Relaxed structures: I4/mmm La2BiO2(103) on P21/m In6S7(001)

2 cells of La2BiO2(103) on 2 of In6S7(001), with [010] along [010]; the film is strained by −2.1% and −4.2% in the plane and +3.7% along its normal. The learned potential PET-MAD placed the film on the substrate, for up to three pairs of terminations. DFT then relaxed up to 6 Å on each side of the interface, with the rest of the substrate held and the rest of the film rigid, and the same atoms of each slab alone.

The interface (8 Bi, 48 In, 16 La, 16 O and 56 S atoms), relaxed in r2SCAN+rVV10:
144
Lattice="3.8858 0 0 0 18.2593 0 0 0 60.48" pbc="T T F"
S 2.909 2.043 7.277
S 2.909 11.173 7.277
In 0.966 0.602 8.305
In 0.966 9.731 8.305
S 2.907 8.005 8.503
S 2.907 17.135 8.503
In 2.911 3.387 9.409
In 2.911 12.517 9.409
In 2.91 6.072 10.119
In 2.91 15.201 10.119
S 0.969 2.06 10.426
S 0.969 11.19 10.426
S 0.967 6.822 11.594
S 0.967 15.952 11.594
In 2.925 0.191 11.965
In 2.925 9.321 11.965
S 2.914 3.964 12.973
S 2.914 13.094 12.973
In 0.971 5.416 13.812
In 0.971 14.545 13.812
S 0.971 1.024 14.042
S 0.971 10.154 14.042
In 2.914 2.481 15.038
S 2.914 7.007 15.021
In 2.914 11.61 15.038
S 2.914 16.137 15.021
S 0.971 4.149 16.116
In 0.971 8.675 16.1
S 0.971 13.278 16.116
In 0.971 17.805 16.1
S 2.914 1.002 17.096
S 2.914 10.131 17.096
In 2.914 5.74 17.326
In 2.914 14.87 17.326
S 0.971 7.192 18.165
S 0.971 16.322 18.165
In 0.971 1.531 19.362
S 2.914 4.174 19.394
In 0.971 10.66 19.362
S 2.914 13.303 19.394
In 0.971 5.013 20.809
In 0.971 14.143 20.809
S 2.914 8.974 21.032
S 2.914 18.103 21.032
In 0.971 7.532 21.939
In 0.971 16.662 21.939
S 0.971 2.985 22.462
S 0.971 12.114 22.462
In 2.914 1.302 23.205
In 2.914 10.431 23.205
S 2.914 5.826 23.893
S 2.914 14.956 23.893
S 0.971 8.881 24.087
S 0.971 18.011 24.087
In 0.971 4.276 24.775
In 0.971 13.406 24.775
S 2.914 2.593 25.518
S 2.914 11.723 25.518
In 2.914 7.176 26.04
In 2.914 16.305 26.04
S 0.971 5.734 26.947
S 0.971 14.864 26.947
In 2.914 0.565 27.171
In 2.914 9.694 27.171
S 0.971 1.404 28.586
In 2.914 4.047 28.618
S 0.971 10.534 28.586
In 2.914 13.177 28.618
S 2.914 7.516 29.815
S 2.914 16.645 29.815
In 0.971 8.967 30.654
In 0.971 18.097 30.654
S 0.971 4.576 30.884
S 0.971 13.706 30.884
S 2.914 1.429 31.863
In 2.914 6.032 31.88
S 2.914 10.559 31.863
In 2.914 15.162 31.88
In 0.971 3.097 32.942
In 0.971 12.227 32.942
S 0.971 7.7 32.958
S 0.971 16.83 32.958
S 2.914 4.553 33.938
S 2.914 13.683 33.938
In 2.914 0.162 34.168
In 2.914 9.292 34.168
S 0.971 1.614 35.007
S 0.971 10.744 35.007
In 1.021 5.349 36.028
In 0.93 14.479 36.027
S 2.915 7.815 36.318
S 2.909 16.943 36.318
S 2.808 3.682 37.736
S 3.015 12.812 37.734
In 0.969 8.602 37.766
In 0.969 17.732 37.765
In 0.874 2.169 38.384
In 1.063 11.299 38.383
S 1.109 6.719 39.509
S 0.826 15.849 39.512
In 3.041 5.075 40.044
In 2.781 14.204 40.037
S 0.444 2.959 40.724
S 1.482 12.099 40.724
O 3.639 9.022 41.726
O 2.178 18.15 41.729
La 1.694 8.021 42.3
La 0.237 17.15 42.303
La 2.182 1.948 42.8
La 3.635 11.078 42.799
Bi 3.767 5.281 43.248
Bi 2.05 14.409 43.248
O 0.208 0.883 43.563
O 1.723 10.013 43.561
O 2.058 2.12 45.188
O 3.759 11.249 45.187
Bi 3.768 7.231 45.624
Bi 2.05 16.358 45.621
La 0.117 1.099 45.947
La 1.814 10.228 45.946
La 1.963 4.301 46.057
La 3.854 13.429 46.057
O 0.032 3.295 46.871
O 1.899 12.424 46.871
O 1.938 4.769 48.353
O 3.881 13.898 48.353
La 3.878 3.786 49.2
La 1.936 6.989 49.162
La 1.936 12.916 49.2
La 3.879 16.119 49.162
Bi 1.936 0.85 49.275
Bi 3.879 9.98 49.275
O 3.88 6.025 50.022
O 1.938 15.154 50.022
O 1.937 7.372 51.544
O 3.88 16.502 51.544
La 3.878 6.391 52.319
La 1.935 15.521 52.319
Bi 1.934 3.422 52.367
Bi 3.877 12.551 52.367
La 3.875 0.408 52.48
La 1.933 9.537 52.48
O 3.878 8.573 53.218
O 1.936 17.703 53.218

The strained slab of I4/mmm La2BiO2(103) alone (8 Bi, 16 La and 16 O atoms), relaxed in r2SCAN+rVV10:
40
Lattice="3.8858 0 0 0 18.2593 0 0 0 25.6" pbc="T T F"
O 3.879 8.535 7.269
O 1.936 17.665 7.269
Bi 3.879 4.576 7.886
Bi 1.936 13.706 7.886
La 1.936 7.598 8.028
La 3.878 16.728 8.028
La 1.936 1.611 8.099
La 3.879 10.741 8.099
O 3.879 0.662 8.885
O 1.936 9.792 8.885
O 1.936 2.076 10.387
O 3.879 11.206 10.387
La 1.936 4.339 11.181
Bi 3.879 7.327 11.225
La 3.879 13.469 11.181
Bi 1.936 16.457 11.225
La 3.879 1.123 11.267
La 1.936 10.253 11.267
O 3.879 3.357 12.027
O 1.936 12.487 12.027
O 1.937 4.779 13.534
O 3.88 13.909 13.534
La 1.935 6.999 14.342
La 3.878 16.129 14.342
La 3.877 3.796 14.38
La 1.935 12.926 14.38
Bi 1.935 0.861 14.456
Bi 3.878 9.99 14.456
O 3.879 6.035 15.203
O 1.937 15.165 15.203
O 1.936 7.382 16.724
O 3.879 16.512 16.724
Bi 1.933 3.432 17.547
La 3.877 6.402 17.5
Bi 3.876 12.562 17.547
La 1.934 15.531 17.5
La 3.874 0.418 17.661
La 1.932 9.548 17.661
O 3.878 8.584 18.399
O 1.935 17.713 18.399
